Relaxed structures: P-3m1 MgCl2(0001) on R-3m Sr2NI(0001)

8 cells of MgCl2(0001) on 6 of Sr2NI(0001), with [11-20] along [1-100]; the film is strained by −4.1% and −4.1% in the plane and +4.0% along its normal. The learned potential PET-MAD placed the film on the substrate, for up to three pairs of terminations. DFT then relaxed up to 6 Å on each side of the interface, with the rest of the substrate held and the rest of the film rigid, and the same atoms of each slab alone.

The interface (64 Cl, 18 I, 32 Mg, 18 N and 36 Sr atoms), relaxed in r2SCAN+rVV10:
168
Lattice="-6.0041 -3.4665 0 6.0041 -10.3994 0 0 0 60.48" pbc="T T F"
I 3.969 -9.261 6.675
I 1.967 -5.795 6.675
I -0.034 -2.328 6.675
Sr 3.943 -6.967 9.034
Sr 1.942 -3.501 9.034
Sr -0.059 -0.034 9.034
Sr 2.045 -10.375 9.105
Sr 0.043 -6.909 9.105
Sr -1.958 -3.442 9.105
N 3.982 -11.563 10.417
N 0.017 -11.544 10.373
N -1.984 -8.078 10.373
N 1.981 -8.097 10.417
N -3.986 -4.611 10.373
N -0.02 -4.63 10.417
Sr -0.013 -9.253 11.688
Sr 4.016 -9.237 11.714
Sr -2.015 -5.787 11.688
Sr 2.015 -5.77 11.714
Sr -4.016 -2.32 11.688
Sr 0.013 -2.304 11.714
I 2.001 -10.399 14.228
I 0 -6.933 14.228
I 4.003 -6.933 14.228
I -2.001 -3.466 14.228
I 2.001 -3.466 14.228
I 0 0 14.228
Sr 0 -11.555 16.769
Sr -2.001 -8.088 16.769
Sr 2.001 -8.088 16.769
Sr -4.003 -4.622 16.769
Sr 0 -4.622 16.769
Sr -2.001 -1.156 16.769
N 0 -9.244 18.084
N 4.003 -9.244 18.084
N -2.001 -5.777 18.084
N 2.001 -5.777 18.084
N -4.003 -2.311 18.084
N 0 -2.311 18.084
Sr 2.001 -10.399 19.398
Sr 0 -6.933 19.398
Sr 4.003 -6.933 19.398
Sr -2.001 -3.466 19.398
Sr 2.001 -3.466 19.398
Sr 0 0 19.398
I 0 -11.555 21.94
I -2.001 -8.088 21.94
I 2.001 -8.088 21.94
I -4.003 -4.622 21.94
I 0 -4.622 21.94
I -2.001 -1.156 21.94
Sr 3.991 -9.253 24.456
Sr 0.013 -9.237 24.478
Sr -1.985 -5.769 24.482
Sr 1.988 -5.783 24.456
Sr -3.988 -2.302 24.482
Sr -0.013 -2.318 24.458
N -1.988 -10.391 25.753
N 1.984 -10.411 25.791
N -3.989 -6.925 25.758
N -0.018 -6.941 25.791
N -5.991 -3.459 25.759
N -2.015 -3.474 25.798
Sr -0.045 -11.58 27.059
Sr -2.045 -8.115 27.058
Sr 2.049 -8.06 27.114
Sr -4.044 -4.646 27.057
Sr 0.053 -4.589 27.128
Sr -1.947 -1.127 27.128
I 4.013 -9.221 29.475
I 2.027 -5.779 29.475
I 0.048 -2.282 29.495
Cl 1.696 -11.748 32.977
Cl -1.312 -10.013 32.952
Cl 4.707 -10.028 33.013
Cl 1.696 -8.276 32.953
Cl -1.317 -6.53 32.978
Cl -4.311 -4.805 33.018
Cl 1.68 -4.785 33.015
Cl -1.317 -3.077 33.024
Mg -0.311 -11.742 34.4
Mg 2.693 -10.006 34.398
Mg -0.308 -8.276 34.373
Mg -3.311 -6.539 34.437
Mg 2.691 -6.539 34.384
Mg -0.312 -4.808 34.437
Mg -3.314 -3.073 34.441
Mg -0.309 -1.345 34.448
Cl 0.688 -10.004 35.812
Cl -2.298 -8.286 35.824
Cl 3.688 -8.267 35.819
Cl 0.694 -6.557 35.825
Cl 0.689 -13.463 35.857
Cl 3.681 -11.731 35.858
Cl -2.308 -4.814 35.864
Cl 0.691 -3.075 35.869
Cl 1.699 -11.736 38.963
Cl -1.303 -10.003 38.963
Cl 4.701 -10.003 38.963
Cl 1.699 -8.27 38.963
Cl -1.303 -6.536 38.963
Cl -4.305 -4.803 38.963
Cl 1.699 -4.803 38.963
Cl -1.303 -3.07 38.963
Mg -0.302 -11.735 40.386
Mg 2.7 -10.002 40.386
Mg -0.302 -8.269 40.386
Mg -3.304 -6.535 40.386
Mg 2.7 -6.535 40.386
Mg -0.302 -4.802 40.386
Mg -3.304 -3.069 40.386
Mg -0.302 -1.336 40.386
Cl 0.698 -10.002 41.809
Cl -2.304 -8.269 41.809
Cl 3.7 -8.269 41.809
Cl 0.698 -6.536 41.809
Cl -2.304 -4.803 41.809
Cl -5.306 -3.069 41.809
Cl 0.698 -3.069 41.809
Cl -2.304 -1.336 41.809
Cl 1.699 -11.736 45.043
Cl -1.303 -10.003 45.043
Cl 4.701 -10.003 45.043
Cl 1.699 -8.27 45.043
Cl -1.303 -6.536 45.043
Cl -4.305 -4.803 45.043
Cl 1.699 -4.803 45.043
Cl -1.303 -3.07 45.043
Mg -0.302 -11.735 46.466
Mg 2.7 -10.002 46.466
Mg -0.302 -8.269 46.466
Mg -3.304 -6.535 46.466
Mg 2.7 -6.535 46.466
Mg -0.302 -4.802 46.466
Mg -3.304 -3.069 46.466
Mg -0.302 -1.336 46.466
Cl 0.698 -10.002 47.889
Cl -2.304 -8.269 47.889
Cl 3.7 -8.269 47.889
Cl 0.698 -6.536 47.889
Cl -2.304 -4.803 47.889
Cl -5.306 -3.069 47.889
Cl 0.698 -3.069 47.889
Cl -2.304 -1.336 47.889
Cl 1.704 -11.731 50.992
Cl -1.298 -9.998 50.992
Cl 4.706 -9.998 50.992
Cl 1.704 -8.265 50.992
Cl -1.298 -6.531 50.992
Cl -4.3 -4.798 50.992
Cl 1.704 -4.798 50.992
Cl -1.298 -3.065 50.992
Mg -0.3 -11.731 52.415
Mg 2.702 -9.997 52.415
Mg -0.3 -8.264 52.415
Mg -3.302 -6.531 52.415
Mg 2.702 -6.531 52.415
Mg -0.3 -4.798 52.415
Mg -3.302 -3.064 52.415
Mg -0.3 -1.331 52.415
Cl 0.701 -10 53.846
Cl -2.301 -8.266 53.846
Cl 3.703 -8.266 53.846
Cl 0.701 -6.533 53.846
Cl -2.301 -4.8 53.846
Cl -5.303 -3.067 53.846
Cl 0.701 -3.067 53.846
Cl -2.301 -1.333 53.846

The strained slab of P-3m1 MgCl2(0001) alone (64 Cl and 32 Mg atoms), relaxed in r2SCAN+rVV10:
96
Lattice="-6.0041 -3.4665 0 6.0041 -10.3994 0 0 0 34.56" pbc="T T F"
Cl 1.697 -11.74 6.869
Cl -1.306 -10.006 6.87
Cl 4.699 -10.005 6.867
Cl 1.697 -8.272 6.868
Cl -1.303 -6.539 6.867
Cl -4.308 -4.808 6.868
Cl 1.7 -4.805 6.869
Cl -1.305 -3.072 6.868
Mg -0.305 -11.737 8.297
Mg 2.696 -10.003 8.296
Mg -0.305 -8.27 8.298
Mg -3.305 -6.537 8.298
Mg 2.696 -6.537 8.299
Mg -0.304 -4.804 8.297
Mg -3.307 -3.071 8.297
Mg -0.305 -1.337 8.297
Cl 0.695 -10.005 9.716
Cl -2.306 -8.271 9.719
Cl 3.699 -8.271 9.717
Cl 0.697 -6.538 9.718
Cl -2.305 -4.805 9.718
Cl -5.307 -3.071 9.718
Cl 0.697 -3.071 9.716
Cl -2.305 -1.339 9.717
Cl 1.697 -11.736 12.81
Cl -1.305 -10.003 12.81
Cl 4.699 -10.003 12.81
Cl 1.697 -8.27 12.81
Cl -1.305 -6.537 12.81
Cl -4.307 -4.803 12.81
Cl 1.697 -4.803 12.81
Cl -1.305 -3.07 12.81
Mg -0.304 -11.735 14.233
Mg 2.698 -10.002 14.233
Mg -0.304 -8.269 14.233
Mg -3.306 -6.535 14.233
Mg 2.698 -6.535 14.233
Mg -0.304 -4.802 14.233
Mg -3.306 -3.069 14.233
Mg -0.304 -1.336 14.233
Cl 0.696 -10.002 15.657
Cl -2.306 -8.269 15.657
Cl 3.698 -8.269 15.657
Cl 0.696 -6.536 15.657
Cl -2.306 -4.803 15.657
Cl -5.308 -3.07 15.657
Cl 0.696 -3.07 15.657
Cl -2.306 -1.336 15.657
Cl 1.697 -11.736 18.89
Cl -1.305 -10.003 18.89
Cl 4.699 -10.003 18.89
Cl 1.697 -8.27 18.89
Cl -1.305 -6.537 18.89
Cl -4.307 -4.803 18.89
Cl 1.697 -4.803 18.89
Cl -1.305 -3.07 18.89
Mg -0.304 -11.735 20.313
Mg 2.698 -10.002 20.313
Mg -0.304 -8.269 20.313
Mg -3.306 -6.535 20.313
Mg 2.698 -6.535 20.313
Mg -0.304 -4.802 20.313
Mg -3.306 -3.069 20.313
Mg -0.304 -1.336 20.313
Cl 0.696 -10.002 21.736
Cl -2.306 -8.269 21.736
Cl 3.698 -8.269 21.736
Cl 0.696 -6.536 21.736
Cl -2.306 -4.803 21.736
Cl -5.308 -3.07 21.736
Cl 0.696 -3.07 21.736
Cl -2.306 -1.336 21.736
Cl 1.702 -11.731 24.84
Cl -1.3 -9.998 24.84
Cl 4.704 -9.998 24.84
Cl 1.702 -8.265 24.84
Cl -1.3 -6.532 24.84
Cl -4.302 -4.798 24.84
Cl 1.702 -4.798 24.84
Cl -1.3 -3.065 24.84
Mg -0.302 -11.731 26.262
Mg 2.7 -9.998 26.262
Mg -0.302 -8.264 26.262
Mg -3.304 -6.531 26.262
Mg 2.7 -6.531 26.262
Mg -0.302 -4.798 26.262
Mg -3.304 -3.065 26.262
Mg -0.302 -1.331 26.262
Cl 0.699 -10 27.693
Cl -2.303 -8.267 27.693
Cl 3.701 -8.267 27.693
Cl 0.699 -6.533 27.693
Cl -2.303 -4.8 27.693
Cl -5.305 -3.067 27.693
Cl 0.699 -3.067 27.693
Cl -2.303 -1.334 27.693
